Relaxed structures: Pm-3m ScAl3(100) on P21/m ZrSe3(001)

6 cells of ScAl3(100) on 5 of ZrSe3(001), with [012] along [120]; the film is strained by +3.1% and −1.0% in the plane and −0.5% along its normal. The learned potential PET-MAD placed the film on the substrate, for up to three pairs of terminations. DFT then relaxed up to 6 Å on each side of the interface, with the rest of the substrate held and the rest of the film rigid, and the same atoms of each slab alone.

The interface (54 Al, 18 Sc, 90 Se and 30 Zr atoms), relaxed in r2SCAN+rVV10:
192
Lattice="-7.522 5.4177 0 -3.761 -10.8353 0 0 0 51.2" pbc="T T F"
Se -6.589 -8.68 6.821
Se -10.341 -5.603 6.796
Se -6.58 -5.603 6.796
Se -2.819 -5.603 6.796
Se -10.35 -3.263 6.821
Se -6.589 -3.263 6.821
Se -2.828 -3.263 6.821
Se -6.58 -0.185 6.796
Se -2.819 -0.185 6.796
Se -6.589 2.155 6.821
Zr -4.704 -9.857 8.441
Zr -8.465 -4.44 8.441
Zr -4.704 -4.44 8.441
Zr -8.465 0.978 8.441
Zr -4.704 0.978 8.441
Se -8.462 -7.146 9.428
Se -4.701 -7.146 9.428
Se -8.462 -1.728 9.428
Se -4.701 -1.728 9.428
Se -0.94 -1.728 9.428
Se -10.344 -4.44 10.423
Se -6.583 -4.44 10.423
Se -2.822 -4.44 10.423
Se -6.583 0.977 10.423
Se -2.822 0.977 10.423
Zr -6.582 -7.147 11.41
Zr -2.821 -7.147 11.41
Zr -6.582 -1.729 11.41
Zr -2.821 -1.729 11.41
Zr -6.582 3.689 11.41
Se -4.701 -8.345 13.014
Se -8.462 -2.928 13.014
Se -4.701 -2.928 13.014
Se -8.462 2.49 13.014
Se -4.701 2.49 13.014
Se -8.462 -5.992 13.071
Se -4.701 -5.992 13.071
Se -8.462 -0.574 13.071
Se -4.701 -0.574 13.071
Se -0.94 -0.574 13.071
Se -6.582 -7.425 16.308
Se -2.821 -7.425 16.308
Se -10.343 -4.362 16.251
Se -6.582 -4.361 16.251
Se -2.821 -4.362 16.251
Se -6.582 -2.008 16.308
Se -2.821 -2.008 16.308
Se -6.582 1.056 16.251
Se -2.821 1.056 16.251
Se -6.582 3.41 16.308
Zr -4.701 -8.624 17.912
Zr -8.462 -3.206 17.912
Zr -4.701 -3.206 17.912
Zr -8.462 2.211 17.912
Zr -4.701 2.211 17.912
Se -8.462 -5.911 18.885
Se -4.701 -5.911 18.885
Se -8.462 -0.493 18.885
Se -4.701 -0.493 18.885
Se -0.94 -0.493 18.885
Se -6.582 -8.626 19.901
Se -10.343 -3.208 19.901
Se -6.582 -3.208 19.901
Se -2.821 -3.208 19.901
Se -6.582 2.209 19.901
Zr -10.343 -5.913 20.874
Zr -6.582 -5.913 20.874
Zr -2.821 -5.913 20.874
Zr -6.582 -0.495 20.874
Zr -2.821 -0.495 20.874
Se -8.462 -7.112 22.478
Se -4.701 -7.112 22.478
Se -8.462 -4.758 22.535
Se -4.701 -4.758 22.535
Se -8.462 -1.694 22.478
Se -4.701 -1.694 22.478
Se -0.94 -1.694 22.478
Se -8.462 0.66 22.535
Se -4.701 0.66 22.535
Se -0.94 0.66 22.535
Se -6.582 -8.545 25.715
Se -10.343 -3.128 25.715
Se -6.582 -3.128 25.715
Se -2.821 -3.128 25.715
Se -6.582 2.29 25.715
Se -6.582 -6.191 25.772
Se -2.821 -6.191 25.772
Se -6.582 -0.774 25.772
Se -2.821 -0.774 25.772
Se -6.582 4.644 25.772
Zr -8.462 -7.39 27.376
Zr -4.701 -7.39 27.376
Zr -8.462 -1.972 27.376
Zr -4.701 -1.972 27.376
Zr -0.94 -1.972 27.376
Se -4.7 0.739 28.342
Se -4.663 -10.103 28.383
Se -8.437 -4.68 28.384
Se -4.727 -4.679 28.383
Se -8.499 0.744 28.38
Se -6.591 -7.385 29.352
Se -2.82 -7.391 29.355
Se -6.573 -1.981 29.352
Se -2.816 -1.985 29.373
Se -6.587 3.457 29.374
Zr -2.815 0.723 30.286
Zr -6.586 0.753 30.283
Zr -10.247 -4.666 30.36
Zr -6.581 -4.681 30.418
Zr -2.915 -4.695 30.357
Se -4.702 -8.772 31.808
Se -8.459 -0.582 31.81
Se -4.704 -0.573 31.846
Se -4.698 2.046 31.85
Se -8.445 -6.071 32.038
Se -4.724 -6.119 31.987
Se -4.716 -3.298 32.039
Se -8.436 -3.245 31.994
Se -0.928 -0.593 32.01
Se -8.473 2.065 32.004
Sc -6.58 -4.689 33.873
Sc -2.847 -2.939 34.136
Sc -6.546 4.396 34.135
Sc -4.698 0.731 34.221
Sc -4.72 -8.241 34.385
Sc -8.435 -1.139 34.381
Al -7.468 -7.411 34.511
Al -3.724 -5.61 34.528
Al -9.432 -3.77 34.528
Al -5.686 -1.966 34.509
Al -1.877 -0.162 34.501
Al -7.517 1.617 34.499
Al -3.77 -10.133 36.338
Al -5.667 -6.425 36.341
Al -8.419 -5.594 36.307
Al -1.863 -4.665 36.337
Al -4.735 -3.785 36.306
Al -7.487 -2.953 36.34
Al -0.935 -1.981 36.291
Al -3.767 -1.106 36.31
Al -5.627 2.563 36.311
Al -2.815 -7.398 36.399
Al -6.561 -0.183 36.376
Al -2.833 1.64 36.377
Sc -4.689 -8.303 38.386
Al -7.522 -7.393 38.386
Al -3.77 -5.583 38.392
Sc -6.577 -4.689 38.429
Al -9.384 -3.795 38.392
Sc -2.806 -2.884 38.383
Al -5.633 -1.986 38.385
Sc -8.465 -1.076 38.386
Al -1.882 -0.177 38.383
Sc -4.696 0.728 38.38
Al -7.511 1.633 38.383
Sc -6.586 4.34 38.384
Al -3.756 -10.108 40.435
Al -2.816 -7.396 40.438
Al -5.636 -6.497 40.435
Al -8.458 -5.59 40.438
Al -1.875 -4.691 40.435
Al -4.697 -3.785 40.438
Al -7.517 -2.885 40.435
Al -0.936 -1.979 40.438
Al -3.756 -1.079 40.435
Al -6.577 -0.173 40.438
Al -2.816 1.633 40.438
Al -5.636 2.533 40.435
Sc -4.698 -8.301 42.451
Al -7.519 -7.398 42.514
Al -3.758 -5.592 42.514
Sc -6.579 -4.69 42.451
Al -9.399 -3.786 42.514
Sc -2.818 -2.884 42.451
Al -5.638 -1.98 42.514
Sc -8.459 -1.078 42.451
Al -1.877 -0.174 42.514
Sc -4.698 0.728 42.451
Al -7.519 1.632 42.514
Sc -6.579 4.34 42.451
Al -3.754 -10.106 44.539
Al -2.818 -7.395 44.531
Al -5.635 -6.494 44.539
Al -8.459 -5.589 44.531
Al -1.874 -4.688 44.539
Al -4.698 -3.783 44.531
Al -7.515 -2.882 44.539
Al -0.937 -1.977 44.531
Al -3.754 -1.076 44.539
Al -6.579 -0.171 44.531
Al -2.818 1.635 44.531
Al -5.635 2.535 44.539

The strained slab of Pm-3m ScAl3(100) alone (54 Al and 18 Sc atoms), relaxed in r2SCAN+rVV10:
72
Lattice="-7.522 5.4177 0 -3.761 -10.8353 0 0 0 24" pbc="T T F"
Sc -4.693 -8.302 6.854
Sc -6.574 -4.69 6.854
Sc -2.813 -2.884 6.854
Sc -8.454 -1.078 6.854
Sc -4.693 0.728 6.854
Sc -6.574 4.34 6.854
Al -7.514 -7.399 6.963
Al -3.753 -5.593 6.963
Al -9.395 -3.787 6.963
Al -5.634 -1.981 6.963
Al -1.873 -0.175 6.963
Al -7.514 1.631 6.963
Al -3.753 -10.108 8.891
Al -2.813 -7.399 8.895
Al -5.633 -6.496 8.891
Al -8.454 -5.593 8.895
Al -1.873 -4.69 8.891
Al -4.693 -3.787 8.895
Al -7.514 -2.884 8.891
Al -0.932 -1.981 8.895
Al -3.753 -1.078 8.891
Al -6.574 -0.175 8.895
Al -2.813 1.631 8.895
Al -5.633 2.534 8.891
Sc -4.693 -8.302 10.954
Al -7.514 -7.399 10.97
Al -3.753 -5.593 10.97
Sc -6.574 -4.69 10.954
Al -9.395 -3.787 10.97
Sc -2.813 -2.884 10.954
Al -5.634 -1.981 10.97
Sc -8.454 -1.078 10.954
Al -1.873 -0.175 10.97
Sc -4.693 0.728 10.954
Al -7.514 1.631 10.97
Sc -6.574 4.339 10.954
Al -3.752 -10.109 13.002
Al -2.813 -7.397 13.004
Al -5.633 -6.497 13.002
Al -8.454 -5.591 13.004
Al -1.872 -4.692 13.002
Al -4.693 -3.785 13.004
Al -7.513 -2.886 13.002
Al -0.932 -1.98 13.004
Al -3.752 -1.08 13.002
Al -6.574 -0.174 13.004
Al -2.813 1.632 13.004
Al -5.633 2.532 13.002
Sc -4.695 -8.302 15.018
Sc -6.576 -4.691 15.018
Sc -2.815 -2.885 15.018
Sc -8.456 -1.079 15.018
Sc -4.695 0.727 15.018
Sc -6.576 4.339 15.018
Al -7.515 -7.399 15.081
Al -3.754 -5.593 15.081
Al -9.396 -3.787 15.081
Al -5.635 -1.981 15.081
Al -1.874 -0.175 15.081
Al -7.515 1.631 15.081
Al -3.751 -10.107 17.105
Al -2.814 -7.396 17.098
Al -5.632 -6.495 17.105
Al -8.456 -5.59 17.098
Al -1.871 -4.689 17.105
Al -4.695 -3.784 17.098
Al -7.512 -2.883 17.105
Al -0.934 -1.978 17.098
Al -3.751 -1.077 17.105
Al -6.575 -0.172 17.098
Al -2.814 1.634 17.098
Al -5.632 2.535 17.105

The interface (54 Al, 18 Sc, 90 Se and 30 Zr atoms), relaxed in r2SCAN+rVV10:
192
Lattice="-7.522 5.4177 0 -3.761 -10.8353 0 0 0 51.2" pbc="T T F"
Se -6.589 -8.68 6.814
Se -10.341 -5.603 6.789
Se -6.58 -5.603 6.789
Se -2.819 -5.603 6.789
Se -10.35 -3.263 6.814
Se -6.589 -3.263 6.814
Se -2.828 -3.263 6.814
Se -6.58 -0.185 6.789
Se -2.819 -0.185 6.789
Se -6.589 2.155 6.814
Zr -4.704 -9.857 8.435
Zr -8.465 -4.44 8.435
Zr -4.704 -4.44 8.435
Zr -8.465 0.978 8.435
Zr -4.704 0.978 8.435
Se -8.462 -7.146 9.422
Se -4.701 -7.146 9.422
Se -8.462 -1.728 9.422
Se -4.701 -1.728 9.422
Se -0.94 -1.728 9.422
Se -10.344 -4.44 10.417
Se -6.583 -4.44 10.417
Se -2.822 -4.44 10.417
Se -6.583 0.977 10.417
Se -2.822 0.977 10.417
Zr -6.582 -7.147 11.403
Zr -2.821 -7.147 11.403
Zr -6.582 -1.729 11.403
Zr -2.821 -1.729 11.403
Zr -6.582 3.689 11.403
Se -4.701 -8.345 13.008
Se -8.462 -2.928 13.008
Se -4.701 -2.928 13.008
Se -8.462 2.49 13.008
Se -4.701 2.49 13.008
Se -8.462 -5.992 13.065
Se -4.701 -5.992 13.065
Se -8.462 -0.574 13.065
Se -4.701 -0.574 13.065
Se -0.94 -0.574 13.065
Se -10.343 -4.362 16.244
Se -6.582 -4.361 16.244
Se -2.821 -4.362 16.244
Se -6.582 1.056 16.244
Se -2.821 1.056 16.244
Se -6.582 -7.425 16.302
Se -2.821 -7.425 16.302
Se -6.582 -2.008 16.302
Se -2.821 -2.008 16.302
Se -6.582 3.41 16.302
Zr -4.701 -8.624 17.906
Zr -8.462 -3.206 17.906
Zr -4.701 -3.206 17.906
Zr -8.462 2.211 17.906
Zr -4.701 2.211 17.906
Se -8.462 -5.911 18.878
Se -4.701 -5.911 18.878
Se -8.462 -0.493 18.878
Se -4.701 -0.493 18.878
Se -0.94 -0.493 18.878
Se -6.582 -8.626 19.895
Se -10.343 -3.208 19.895
Se -6.582 -3.208 19.895
Se -2.821 -3.208 19.895
Se -6.582 2.209 19.895
Zr -10.343 -5.913 20.867
Zr -6.582 -5.913 20.867
Zr -2.821 -5.913 20.867
Zr -6.582 -0.495 20.867
Zr -2.821 -0.495 20.867
Se -8.462 -7.112 22.471
Se -4.701 -7.112 22.471
Se -8.462 -4.758 22.529
Se -4.701 -4.758 22.529
Se -8.462 -1.694 22.471
Se -4.701 -1.694 22.471
Se -0.94 -1.694 22.471
Se -8.462 0.66 22.529
Se -4.701 0.66 22.529
Se -0.94 0.66 22.529
Se -6.582 -8.545 25.708
Se -10.343 -3.128 25.708
Se -6.582 -3.128 25.708
Se -2.821 -3.128 25.708
Se -6.582 2.29 25.708
Se -6.582 -6.191 25.765
Se -2.821 -6.191 25.765
Se -6.582 -0.774 25.765
Se -2.821 -0.774 25.765
Se -6.582 4.644 25.765
Zr -8.462 -7.39 27.37
Zr -4.701 -7.39 27.37
Zr -8.462 -1.972 27.37
Zr -4.701 -1.972 27.37
Zr -0.94 -1.972 27.37
Se -8.456 -4.692 28.308
Se -4.663 -4.667 28.31
Se -8.446 0.76 28.346
Se -4.728 -10.077 28.428
Se -4.66 0.727 28.444
Se -6.564 3.455 29.309
Se -6.57 -7.417 29.369
Se -2.822 -7.398 29.39
Se -6.566 -1.94 29.388
Se -2.829 -1.94 29.382
Zr -6.542 -4.662 30.237
Zr -10.261 -4.659 30.266
Zr -2.811 -4.633 30.303
Zr -6.629 0.779 30.329
Zr -2.818 0.731 30.472
Se -4.758 -5.956 31.776
Se -0.733 -0.649 31.823
Se -8.418 2.232 31.848
Se -8.405 -5.958 31.861
Se -4.665 -3.452 31.928
Se -4.82 2.166 31.879
Se -8.378 -3.376 31.957
Se -8.486 -0.514 31.971
Se -4.511 -0.806 32.301
Se -4.935 -8.789 32.495
Al -5.371 -6.925 34.281
Al -8.112 -6.101 34.343
Al -11.084 -5.301 34.286
Al -4.396 -4.248 34.337
Al -6.196 -0.767 34.331
Al -9.083 0.095 34.331
Al -5.284 1.965 34.311
Al -8.225 2.779 34.331
Al -7.237 -3.436 34.382
Al -10.04 -2.622 34.389
Al -3.39 -1.628 34.435
Al -2.484 1.105 34.447
Al -6.279 3.758 36.2
Al -4.429 -8.852 36.328
Sc -7.226 -7.922 36.341
Sc -3.467 -6.153 36.293
Al -6.275 -5.216 36.306
Sc -9.13 -4.375 36.337
Al -2.501 -3.465 36.305
Al -8.162 -1.659 36.304
Al -4.382 0.156 36.324
Sc -7.194 1.039 36.3
Sc -5.33 -2.527 36.392
Sc -1.548 -0.754 36.363
Al -5.331 -7.055 38.347
Al -8.16 -6.152 38.349
Al -10.032 -2.538 38.338
Al -9.098 0.16 38.343
Al -2.514 1.072 38.348
Al -5.342 1.972 38.344
Al -8.133 2.859 38.345
Al -10.98 -5.248 38.352
Al -4.396 -4.356 38.356
Al -7.221 -3.442 38.364
Al -3.444 -1.637 38.365
Al -6.278 -0.735 38.357
Al -4.395 -8.866 40.386
Sc -7.216 -7.962 40.381
Sc -3.455 -6.156 40.381
Al -6.275 -5.254 40.386
Sc -9.097 -4.35 40.381
Al -2.514 -3.448 40.386
Sc -5.336 -2.545 40.381
Al -8.156 -1.642 40.386
Sc -1.575 -0.739 40.381
Al -4.395 0.164 40.386
Sc -7.216 1.067 40.381
Al -6.275 3.776 40.386
Al -5.336 -7.053 42.444
Al -8.155 -6.152 42.444
Al -10.978 -5.247 42.444
Al -4.394 -4.346 42.444
Al -7.217 -3.441 42.444
Al -10.036 -2.54 42.444
Al -3.456 -1.635 42.444
Al -6.275 -0.734 42.444
Al -9.097 0.171 42.444
Al -2.514 1.071 42.444
Al -5.336 1.976 42.444
Al -8.155 2.877 42.444
Sc -7.218 -7.958 44.441
Sc -3.457 -6.152 44.441
Sc -9.099 -4.346 44.441
Sc -5.338 -2.54 44.441
Sc -1.577 -0.734 44.441
Sc -7.218 1.072 44.441
Al -4.395 -8.859 44.46
Al -6.276 -5.247 44.46
Al -2.515 -3.442 44.46
Al -8.156 -1.636 44.46
Al -4.395 0.17 44.46
Al -6.276 3.782 44.46

The strained slab of Pm-3m ScAl3(100) alone (54 Al and 18 Sc atoms), relaxed in r2SCAN+rVV10:
72
Lattice="-7.522 5.4177 0 -3.761 -10.8353 0 0 0 24" pbc="T T F"
Al -5.292 -7.045 6.873
Al -8.111 -6.142 6.86
Al -10.933 -5.239 6.873
Al -4.35 -4.336 6.86
Al -7.172 -3.433 6.873
Al -9.992 -2.531 6.86
Al -3.411 -1.627 6.873
Al -6.231 -0.725 6.86
Al -9.053 0.179 6.873
Al -2.47 1.081 6.86
Al -5.292 1.985 6.873
Al -8.111 2.887 6.86
Al -4.351 -8.851 8.919
Al -6.231 -5.239 8.919
Al -2.47 -3.433 8.919
Al -8.112 -1.627 8.919
Al -4.351 0.179 8.919
Al -6.231 3.79 8.919
Sc -7.172 -7.948 8.966
Sc -3.411 -6.142 8.966
Sc -9.052 -4.336 8.966
Sc -5.291 -2.53 8.966
Sc -1.53 -0.724 8.966
Sc -7.172 1.081 8.966
Al -5.291 -7.046 10.986
Al -8.111 -6.142 10.984
Al -10.933 -5.24 10.986
Al -4.351 -4.336 10.984
Al -7.172 -3.434 10.986
Al -9.992 -2.53 10.984
Al -3.411 -1.628 10.986
Al -6.231 -0.724 10.984
Al -9.052 0.178 10.986
Al -2.47 1.082 10.984
Al -5.291 1.984 10.986
Al -8.111 2.888 10.984
Al -4.351 -8.851 13.032
Sc -7.172 -7.948 13.026
Sc -3.411 -6.142 13.026
Al -6.231 -5.239 13.032
Sc -9.052 -4.336 13.026
Al -2.47 -3.433 13.032
Sc -5.291 -2.53 13.026
Al -8.112 -1.627 13.032
Sc -1.53 -0.724 13.026
Al -4.351 0.178 13.032
Sc -7.172 1.082 13.026
Al -6.231 3.79 13.032
Al -5.292 -7.039 15.089
Al -8.111 -6.138 15.089
Al -10.934 -5.233 15.089
Al -4.35 -4.332 15.089
Al -7.173 -3.427 15.089
Al -9.991 -2.526 15.089
Al -3.412 -1.621 15.089
Al -6.23 -0.72 15.089
Al -9.053 0.185 15.089
Al -2.469 1.086 15.089
Al -5.292 1.991 15.089
Al -8.111 2.892 15.089
Al -4.351 -8.845 17.105
Sc -7.174 -7.943 17.086
Sc -3.413 -6.138 17.086
Al -6.232 -5.233 17.105
Sc -9.054 -4.332 17.086
Al -2.471 -3.427 17.105
Sc -5.293 -2.526 17.086
Al -8.112 -1.621 17.105
Sc -1.532 -0.72 17.086
Al -4.351 0.185 17.105
Sc -7.174 1.086 17.086
Al -6.232 3.796 17.105
